Relaxed surfaces of Sc4GeTi7Sb4Nb4Ga4O48 (Cm)

Miller indices refer to the conventional cell with roughly a = 13.2 Å, b = 13.1 Å, c = 9.2 Å, beta = 90.0°. A slab's termination, or an adsorbate's site, needn't be the most stable one. Unless it was free, the lattice is the bulk crystal's, which may come from another functional.

A (110) slab (8 Ga, 2 Ge, 8 Nb, 96 O, 8 Sb, 8 Sc and 14 Ti atoms), relaxed in r2SCAN with the first 73 atoms held:
144
Lattice="9.1481 0 0 0.004 9.2961 0 0 0 33.0411" pbc="T T F"
O 3.038 1.272 12.05
O 6.092 1.346 12.124
O 9.131 1.362 12.14
O 3.068 5.968 12.096
O 6.089 6.008 12.122
O 9.136 6.024 12.126
Nb 1.538 2.14 12.91
Nb 1.569 6.791 12.87
Ga 4.588 2.232 13.001
Ga 4.587 6.892 13.017
Ti 7.573 2.334 13.102
Ti 7.588 6.98 13.094
O 9.13 3.117 13.877
O 3.051 3.154 13.913
O 3.05 7.818 13.931
O 6.089 7.844 13.94
O 9.127 7.774 13.856
O 6.097 3.192 13.952
O 1.632 0.866 14.417
O 4.546 0.855 14.429
O 7.527 0.892 14.422
O 1.641 5.509 14.409
O 4.547 5.5 14.436
O 7.534 5.541 14.422
Ti 3.042 4.483 15.23
Ti 3.051 9.13 15.233
Sc 0.015 4.595 15.341
Sc 0.004 9.214 15.313
Sb 6.056 4.643 15.388
Sb 6.057 9.285 15.381
O 1.641 3.673 16.263
O 4.547 3.699 16.254
O 7.534 3.686 16.295
O 1.632 8.347 16.259
O 4.55 8.349 16.257
O 7.533 8.325 16.28
O 3.068 1.364 16.746
O 6.089 1.39 16.785
O 9.136 1.394 16.801
O 3.062 6.033 16.764
O 6.095 6.049 16.78
O 0.015 6.077 16.808
Nb 1.569 2.146 17.56
Nb 1.616 6.881 17.605
Ga 4.587 2.294 17.661
Ti 7.588 2.372 17.748
Ga 4.605 6.974 17.697
Ti 7.623 6.998 17.72
O 9.127 3.141 18.534
O 9.117 7.823 18.537
O 3.05 3.217 18.577
O 6.089 3.226 18.603
O 3.039 7.907 18.62
O 6.109 7.885 18.598
O 1.683 0.888 19.085
O 4.506 0.884 19.1
O 7.523 0.934 19.072
O 4.55 5.548 19.086
O 1.632 5.55 19.083
O 7.533 5.57 19.061
Ti 3.051 4.532 19.877
Ge 3.081 9.249 19.949
Sb 6.046 0.023 20.019
Sc 0.004 4.612 19.96
Sb 6.057 4.681 20.03
Sc 0.008 9.266 19.966
O 1.636 3.726 20.917
O 4.55 3.738 20.906
O 7.531 3.731 20.942
O 1.687 8.394 20.893
O 4.51 8.408 20.889
O 7.527 8.382 20.939
O 3.042 1.362 21.345
O 9.111 1.372 7.448
O 3.043 1.728 7.389
O 9.137 6.114 7.428
O 3.06 6.469 7.411
O 6.1 1.676 7.48
O 6.108 6.39 7.469
Nb 1.489 2.016 8.337
Ti 7.571 6.759 8.346
Ti 7.558 2.077 8.369
Nb 1.508 6.751 8.359
Ga 4.573 2.222 8.487
Ga 4.579 6.949 8.524
O 0.057 3.264 9.031
O 0.039 7.96 9.051
O 3.043 3.3 9.228
O 6.068 3.308 9.242
O 6.088 7.985 9.246
O 3.053 7.999 9.281
O 1.661 0.878 9.807
O 7.532 0.922 9.799
O 1.62 5.542 9.774
O 4.544 5.54 9.83
O 7.545 5.563 9.764
O 4.498 0.886 9.866
Ti 3.082 4.454 10.633
Sc 9.147 4.481 10.637
Sb 6.06 4.611 10.718
Sc 9.148 9.12 10.676
Ge 3.092 9.169 10.684
Sb 6.044 9.246 10.736
O 1.63 3.64 11.583
O 4.543 3.649 11.594
O 7.538 3.644 11.606
O 1.679 8.313 11.577
O 4.511 8.325 11.599
O 7.529 8.289 11.614
O 6.108 1.426 21.405
O 9.137 1.469 21.437
O 3.062 6.048 21.405
O 6.101 6.091 21.403
O 9.145 6.137 21.428
Nb 1.576 2.208 22.283
Ga 4.61 2.314 22.285
Nb 1.603 6.873 22.257
Ga 4.604 6.974 22.3
Ti 7.647 2.381 22.365
Ti 7.665 7.039 22.363
O 6.091 7.968 23.146
O 3.053 3.262 23.185
O 6.101 3.312 23.157
O 9.128 3.258 23.187
O 3.054 7.932 23.22
O 9.119 7.927 23.184
O 7.535 5.753 23.746
O 1.592 1.056 23.805
O 4.571 1.102 23.783
O 7.531 1.109 23.763
O 1.599 5.704 23.792
O 4.579 5.753 23.795
Sb 6.029 0.017 24.535
Sb 6.037 4.667 24.538
Ti 3.004 4.458 24.602
Ti 3.003 9.112 24.632
Sc 0.009 4.585 24.726
Sc 9.147 9.221 24.742
O 1.663 3.929 25.606
O 4.53 4.021 25.571
O 1.655 8.589 25.631
O 4.535 8.693 25.595
O 7.45 4.122 25.68
O 7.439 8.746 25.676

A (110) slab (8 Ga, 2 Ge, 8 Nb, 96 O, 8 Sb, 8 Sc and 14 Ti atoms), relaxed in r2SCAN with the first 74 atoms held:
144
Lattice="9.1481 0 0 0.004 9.2961 0 0 0 33.0883" pbc="T T F"
O 7.534 3.686 11.696
O 7.533 8.325 11.68
O 3.068 1.364 12.146
O 6.089 1.39 12.186
O 9.136 1.394 12.201
O 3.062 6.033 12.165
O 6.095 6.049 12.181
O 0.015 6.077 12.209
Nb 1.569 2.146 12.961
Nb 1.616 6.881 13.005
Ga 4.587 2.294 13.061
Ti 7.588 2.372 13.148
Ga 4.605 6.974 13.097
Ti 7.623 6.998 13.121
O 9.127 3.141 13.935
O 9.117 7.823 13.938
O 3.05 3.217 13.978
O 6.089 3.226 14.003
O 3.039 7.907 14.021
O 6.109 7.885 13.999
O 1.683 0.888 14.486
O 4.506 0.884 14.5
O 7.523 0.934 14.473
O 4.55 5.548 14.486
O 1.632 5.55 14.484
O 7.533 5.57 14.461
Ti 3.051 4.532 15.277
Ge 3.081 9.249 15.35
Sb 6.046 0.023 15.419
Sc 0.004 4.612 15.36
Sb 6.057 4.681 15.43
Sc 0.008 9.266 15.366
O 1.636 3.726 16.317
O 4.55 3.738 16.306
O 7.531 3.731 16.343
O 1.687 8.394 16.293
O 4.51 8.408 16.289
O 7.527 8.382 16.34
O 3.042 1.362 16.746
O 6.096 1.437 16.82
O 9.135 1.453 16.836
O 3.072 6.059 16.792
O 6.093 6.099 16.818
O 9.14 6.114 16.822
Nb 1.542 2.231 17.606
Nb 1.573 6.882 17.566
Ga 4.592 2.323 17.697
Ga 4.591 6.983 17.713
Ti 7.577 2.425 17.798
Ti 7.592 7.071 17.79
O 3.055 3.244 18.609
O 9.134 3.208 18.573
O 6.101 3.283 18.648
O 3.054 7.909 18.627
O 6.093 7.934 18.636
O 9.131 7.865 18.552
O 4.55 0.946 19.125
O 1.636 0.957 19.113
O 7.531 0.983 19.118
O 1.645 5.6 19.105
O 4.551 5.591 19.132
O 7.538 5.632 19.118
Ti 3.046 4.574 19.926
Ti 3.055 9.221 19.929
Sc 0.004 0.009 20.009
Sc 0.019 4.686 20.037
Sb 6.057 0.08 20.077
Sb 6.06 4.734 20.084
O 1.645 3.764 20.96
O 4.551 3.79 20.95
O 7.538 3.777 20.992
O 1.636 8.438 20.955
O 4.554 8.44 20.953
O 7.537 8.415 20.976
O 3.056 1.806 7.443
O 3.063 6.417 7.442
O 9.112 1.489 7.464
O 6.123 1.78 7.507
O 9.121 6.097 7.467
O 6.127 6.403 7.505
Nb 1.487 2.107 8.376
Ti 7.57 2.158 8.419
Nb 1.495 6.729 8.369
Ti 7.577 6.785 8.41
Ga 4.592 2.288 8.531
Ga 4.599 6.92 8.529
O 0.058 3.335 9.11
O 0.056 7.973 9.073
O 3.053 3.359 9.292
O 6.086 3.369 9.306
O 3.055 8.003 9.266
O 6.088 8.011 9.293
O 1.611 0.938 9.814
O 7.546 0.962 9.831
O 1.619 5.588 9.827
O 7.555 5.612 9.837
O 4.549 0.94 9.88
O 4.548 5.589 9.891
Sc 0.007 4.539 10.747
Ti 3.079 4.499 10.709
Ti 3.084 9.143 10.68
Sc 9.146 9.163 10.704
Sb 6.059 0.002 10.779
Sb 6.063 4.659 10.786
O 1.64 3.68 11.647
O 1.636 8.347 11.625
O 4.543 8.347 11.644
O 4.546 3.704 11.653
O 3.059 1.454 21.439
O 6.1 1.469 21.477
O 9.133 1.504 21.508
O 3.051 6.099 21.47
O 6.11 6.131 21.464
O 0.02 6.183 21.503
Nb 1.594 2.239 22.323
Ga 4.592 2.374 22.344
Ti 7.65 2.419 22.436
Nb 1.621 6.926 22.369
Ga 4.624 7.027 22.358
Ti 7.686 7.085 22.427
O 6.076 3.339 23.223
O 3.071 8.02 23.248
O 6.116 8.011 23.21
O 3.047 3.336 23.255
O 9.121 3.281 23.269
O 9.123 7.977 23.268
O 1.695 1.065 23.831
O 4.509 1.09 23.836
O 7.539 5.782 23.793
O 7.507 1.156 23.85
O 1.586 5.758 23.884
O 4.58 5.807 23.853
Sb 6.034 0.033 24.619
Sb 6.03 4.712 24.592
Ge 3.065 9.202 24.613
Ti 2.998 4.503 24.684
Sc 9.148 4.614 24.8
Sc 0.051 9.254 24.851
O 4.531 4.069 25.637
O 4.5 8.706 25.623
O 1.655 3.965 25.678
O 7.435 4.168 25.743
O 1.741 8.719 25.668
O 7.453 8.769 25.755

A (100) slab (8 Ga, 2 Ge, 8 Nb, 96 O, 8 Sb, 8 Sc and 14 Ti atoms), relaxed in r2SCAN with the first 60 atoms held:
144
Lattice="9.1481 0 0 0 13.0823 0 0 0 27.473" pbc="T T F"
Ti 3.047 3.268 11.904
Nb 1.538 6.541 11.908
Ti 3.047 9.815 11.904
Nb 1.612 0 11.975
Sc 0 3.27 12.019
Ga 4.588 6.541 12.037
Sc 0 9.812 12.019
Ga 4.601 0 12.105
Ti 7.619 0 12.139
O 1.628 1.987 12.069
O 4.546 1.991 12.069
O 7.529 1.957 12.068
Sb 6.053 3.271 12.118
O 1.632 4.574 12.063
O 4.546 4.557 12.064
O 7.527 4.588 12.085
O 1.632 8.509 12.063
O 4.546 8.525 12.064
O 7.527 8.494 12.085
Sb 6.053 9.811 12.118
O 1.628 11.095 12.069
O 4.546 11.092 12.069
O 7.529 11.125 12.068
Ti 7.573 6.541 12.181
O 9.113 0 13.3
O 3.051 6.541 13.334
O 9.13 6.541 13.283
O 3.035 0 13.418
O 6.105 0 13.387
O 6.097 6.541 13.389
O 3.068 3.27 14.055
O 6.089 3.26 14.102
O 9.136 3.252 14.115
O 3.068 9.813 14.055
O 6.089 9.823 14.102
O 9.136 9.831 14.115
Nb 1.569 3.241 15.184
Ti 3.042 6.541 15.205
Nb 1.569 9.841 15.184
Sc 0.004 0 15.33
Ge 3.077 0 15.307
Sb 6.046 0 15.405
O 1.683 1.272 15.363
O 4.506 1.259 15.37
O 7.523 1.314 15.387
Ga 4.587 3.274 15.36
O 1.641 5.236 15.356
O 7.534 5.223 15.388
O 4.547 5.262 15.368
Sc 0.015 6.541 15.363
Sb 6.056 6.541 15.43
O 1.641 7.846 15.356
O 4.547 7.821 15.368
O 7.534 7.859 15.388
Ga 4.587 9.809 15.36
O 1.683 11.81 15.363
O 4.506 11.823 15.37
O 7.523 11.769 15.387
Ti 7.588 3.266 15.477
Ti 7.588 9.816 15.477
O 9.075 3.317 7.414
O 9.075 9.765 7.414
O 3.045 3.258 7.532
O 3.045 9.824 7.532
O 6.053 3.287 7.558
O 6.053 9.795 7.558
Nb 1.465 3.31 8.47
Ti 7.465 3.276 8.546
Nb 1.465 9.773 8.47
Ti 7.465 9.807 8.546
O 1.638 1.241 8.574
O 4.542 1.221 8.585
O 7.504 1.248 8.567
O 1.698 5.342 8.572
O 4.482 5.33 8.6
O 7.48 5.303 8.552
O 1.698 7.74 8.572
O 4.482 7.753 8.6
O 7.48 7.779 8.552
O 1.638 11.841 8.574
O 7.504 11.834 8.567
O 4.542 11.862 8.585
Ga 4.539 3.245 8.731
Ga 4.539 9.838 8.731
Sc 0.005 0 8.812
Sc 0.002 6.541 8.768
Ti 2.996 0 8.872
Sb 6.043 0 8.907
Ge 3.057 6.541 8.878
Sb 6.023 6.541 8.899
O 0.083 3.292 9.952
O 0.083 9.791 9.952
O 3.051 3.26 10.073
O 6.067 3.278 10.081
O 3.051 9.823 10.073
O 6.067 9.804 10.081
O 3.099 0 10.711
O 3.079 6.541 10.673
O 9.142 6.541 10.737
O 0.029 0 10.787
O 6.075 0 10.805
O 6.077 6.541 10.793
O 3.062 3.275 16.638
O 9.106 3.254 16.597
O 3.062 9.807 16.638
O 9.106 9.828 16.597
O 6.065 3.257 16.65
O 6.065 9.826 16.65
O 3.047 0 17.232
O 3.026 6.541 17.289
O 0.021 0 17.371
O 6.071 0 17.351
O 0.025 6.541 17.388
O 6.065 6.541 17.366
Ti 2.994 3.265 18.433
Ti 2.994 9.817 18.433
Ga 4.528 0 18.617
Sc 0.013 3.282 18.59
Sb 6.03 3.271 18.59
Sc 0.013 9.8 18.59
Sb 6.03 9.812 18.59
Ga 4.537 6.541 18.66
Nb 1.494 0 18.788
O 1.623 2.04 18.765
O 4.534 2.042 18.797
O 1.636 4.494 18.802
O 4.534 4.497 18.809
O 7.502 4.513 18.834
Nb 1.55 6.541 18.809
O 1.636 8.588 18.802
O 4.534 8.586 18.809
O 7.502 8.569 18.834
O 1.623 11.043 18.765
O 4.534 11.041 18.797
Ti 7.504 0 18.896
O 7.503 2.03 18.851
Ti 7.534 6.541 18.906
O 7.503 11.053 18.851
O 3.033 0 19.788
O 6.059 0 19.833
O 6.079 6.541 19.844
O 9.12 0 19.917
O 3.047 6.541 19.864
O 9.132 6.541 19.918

A (010) slab (8 Ga, 2 Ge, 8 Nb, 96 O, 8 Sb, 8 Sc and 14 Ti atoms), relaxed in r2SCAN with the first 60 atoms held:
144
Lattice="9.1481 0 0 0.008 13.2108 0 0 0 27.3472" pbc="T T F"
Sb 6.046 0.032 12.038
O 3.042 1.917 12.038
O 6.096 2.023 12.038
O 9.135 2.045 12.038
Nb 1.542 3.14 12.038
Ga 4.592 3.269 12.038
Ti 7.577 3.413 12.038
O 9.134 4.515 12.038
O 3.055 4.566 12.038
O 6.101 4.621 12.038
Ti 3.046 6.437 12.038
Sc 0.019 6.595 12.038
Sb 6.06 6.662 12.038
O 3.066 8.618 12.038
O 6.099 8.641 12.038
O 0.019 8.68 12.038
Nb 1.62 9.812 12.038
Ga 4.609 9.943 12.038
Ti 7.627 9.977 12.038
O 9.121 11.138 12.038
O 6.113 11.224 12.038
O 3.043 11.255 12.038
Ge 3.085 13.144 12.038
Sc 0.012 13.168 12.038
O 1.645 6.589 13.343
O 4.551 6.601 13.318
O 1.691 13.201 13.31
O 4.514 13.208 13.297
O 7.523 0.014 13.352
O 7.538 6.621 13.356
O 1.636 3.295 14.005
O 4.55 3.296 14.022
O 7.531 3.317 13.991
O 1.636 9.907 14.025
O 4.554 9.907 14.029
O 7.537 9.905 13.995
Ti 7.588 0.103 15.304
O 9.127 1.204 15.287
O 3.05 1.287 15.31
O 6.089 1.312 15.298
Ti 3.051 3.136 15.311
Sc 0.004 3.252 15.309
Sb 6.057 3.35 15.308
O 3.072 5.288 15.31
O 6.093 5.334 15.319
O 9.14 5.348 15.327
Nb 1.573 6.417 15.338
Ga 4.591 6.592 15.305
Ti 7.592 6.709 15.313
O 9.131 7.809 15.33
O 3.054 7.893 15.307
O 6.093 7.917 15.319
Ti 3.055 9.742 15.306
Sc 0.008 9.857 15.308
Sb 6.061 9.956 15.309
O 3.076 11.893 15.308
O 6.097 11.939 15.298
O 9.144 11.953 15.29
Nb 1.577 13.022 15.279
Ga 4.595 13.198 15.312
O 1.634 3.338 7.45
O 1.64 9.946 7.44
O 4.522 3.283 7.516
O 7.469 3.261 7.492
O 4.528 9.893 7.517
O 7.475 9.902 7.494
Ti 2.997 3.209 8.52
O 2.995 7.79 8.55
Ti 2.998 9.81 8.518
O 2.984 1.189 8.562
O 9.146 1.17 8.638
Sc 9.117 3.268 8.551
O 3.074 5.357 8.581
O 6.086 5.417 8.616
O 9.099 5.394 8.587
O 9.144 7.774 8.597
Sc 9.128 9.879 8.553
O 3.078 11.965 8.583
O 6.082 12.033 8.636
O 9.106 12.007 8.628
O 6.058 1.24 8.678
Sb 6.034 3.36 8.728
O 6.075 7.843 8.653
Sb 6.04 9.972 8.728
Nb 1.544 6.439 8.847
Ga 4.555 0.02 8.884
Ti 7.567 0.109 8.877
Ga 4.57 6.625 8.874
Ti 7.571 6.71 8.867
Nb 1.561 13.041 8.891
O 1.606 3.306 10.104
O 4.579 3.312 10.079
O 7.527 3.323 10.124
O 1.601 9.919 10.081
O 4.587 9.925 10.074
O 7.533 9.913 10.123
O 7.529 0.028 10.697
O 1.611 6.55 10.698
O 7.546 6.629 10.693
O 1.678 13.171 10.744
O 4.494 0 10.787
O 4.547 6.601 10.766
O 1.605 3.252 16.645
O 4.55 3.3 16.58
O 4.557 9.917 16.576
O 7.544 9.949 16.646
O 7.54 3.321 16.652
O 1.611 9.839 16.66
O 1.617 0.003 17.233
O 7.525 0.016 17.214
O 7.505 6.618 17.24
O 4.579 0.029 17.273
O 1.696 6.604 17.256
O 4.524 6.599 17.316
Nb 1.534 3.154 18.496
Ga 4.574 3.368 18.474
Ti 7.568 3.4 18.477
Nb 1.572 9.651 18.508
Ga 4.595 9.946 18.467
Ti 7.597 10.032 18.471
Sb 6.036 0.066 18.622
O 6.092 2.132 18.728
O 9.109 2.092 18.716
O 3.014 4.573 18.711
O 6.093 4.556 18.694
Ge 3.085 6.486 18.713
Sb 6.056 6.686 18.677
O 3.162 8.655 18.682
O 6.114 8.735 18.731
O 9.065 8.691 18.693
O 6.078 11.164 18.687
O 3.083 2.133 18.812
O 0.004 4.476 18.767
O 0.025 11.057 18.757
O 2.975 11.078 18.807
Ti 3 13.087 18.811
Sc 9.139 13.16 18.773
Sc 0.016 6.576 18.862
O 4.509 6.584 19.823
O 1.716 6.76 19.794
O 4.524 13.202 19.822
O 7.492 13.199 19.842
O 1.638 0.067 19.881
O 7.493 6.596 19.908
